Relaxed point defects in CdZnO2 (P3m1)

Each is one defect in a periodic cell, named by the atoms that it adds and removes. Nearby atoms may have rearranged, and its site needn't be the most stable one. Unless it was free, the lattice is the bulk crystal's, which may come from another functional.

One O vacancy (Cd18O35Zn18), relaxed in r2SCAN:
71
Lattice="-10.1421 0 0 5.071 -8.7833 0 0 0 11.2451" pbc="T T T"
Cd -1.699 -8.779 0.008
Cd 1.699 -8.779 0.008
Cd 0 -5.863 0.006
Cd -8.445 -2.924 0.006
Cd -5.071 -2.937 0.008
Cd -1.697 -2.924 0.006
O -5.071 -8.758 2.237
O -1.694 -8.781 2.226
O 1.694 -8.781 2.226
O -6.739 -5.868 2.237
O -3.403 -5.868 2.237
O 0 -5.865 2.225
O -8.444 -2.923 2.225
O -5.071 -2.932 2.226
O -1.699 -2.923 2.225
Zn -5.071 -6.831 2.658
Zn -1.68 -6.838 2.818
Zn 1.68 -6.838 2.818
Zn -6.761 -3.891 2.818
Zn -3.381 -3.891 2.818
Zn 0 -3.904 2.794
Zn -8.441 -0.981 2.818
Zn -5.071 -0.976 2.791
Zn -1.701 -0.981 2.818
O 0 -3.904 4.723
O -5.071 -0.976 4.735
O -1.763 -6.795 4.759
O 1.763 -6.795 4.759
O -6.756 -3.985 4.759
O -3.386 -3.985 4.759
O -8.519 -0.931 4.759
O -1.623 -0.931 4.759
Cd -5.071 -8.472 5.507
Cd -6.492 -6.011 5.507
Cd -3.65 -6.011 5.507
Cd 0 -5.862 5.632
Cd -8.446 -2.924 5.632
Cd -1.696 -2.924 5.632
Cd -1.702 -8.776 5.651
Cd 1.702 -8.776 5.651
Cd -5.071 -2.942 5.651
O -3.381 -5.856 7.772
O 0 -5.854 7.833
O 3.381 -5.856 7.772
O -5.071 -2.925 7.843
O -1.689 -2.928 7.833
O 1.689 -2.928 7.833
O -6.759 -0.001 7.843
O -3.383 -0.001 7.843
O 0 0 7.772
Zn -5.071 -6.831 8.373
Zn -1.709 -6.815 8.377
Zn 1.709 -6.815 8.377
Zn -6.766 -3.928 8.377
Zn -3.376 -3.928 8.377
Zn 0 -3.904 8.405
Zn -8.476 -0.968 8.377
Zn -5.071 -0.976 8.419
Zn -1.667 -0.968 8.377
O -5.071 -6.831 10.331
O -1.694 -6.829 10.332
O 1.694 -6.829 10.332
O -6.762 -3.908 10.332
O -3.38 -3.908 10.332
O -8.456 -0.974 10.332
O -1.687 -0.974 10.332
O 0 -3.904 10.353
O -5.071 -0.976 10.365
Cd -3.377 -5.853 11.244
Cd 3.377 -5.853 11.244
Cd 0 -0.005 11.244
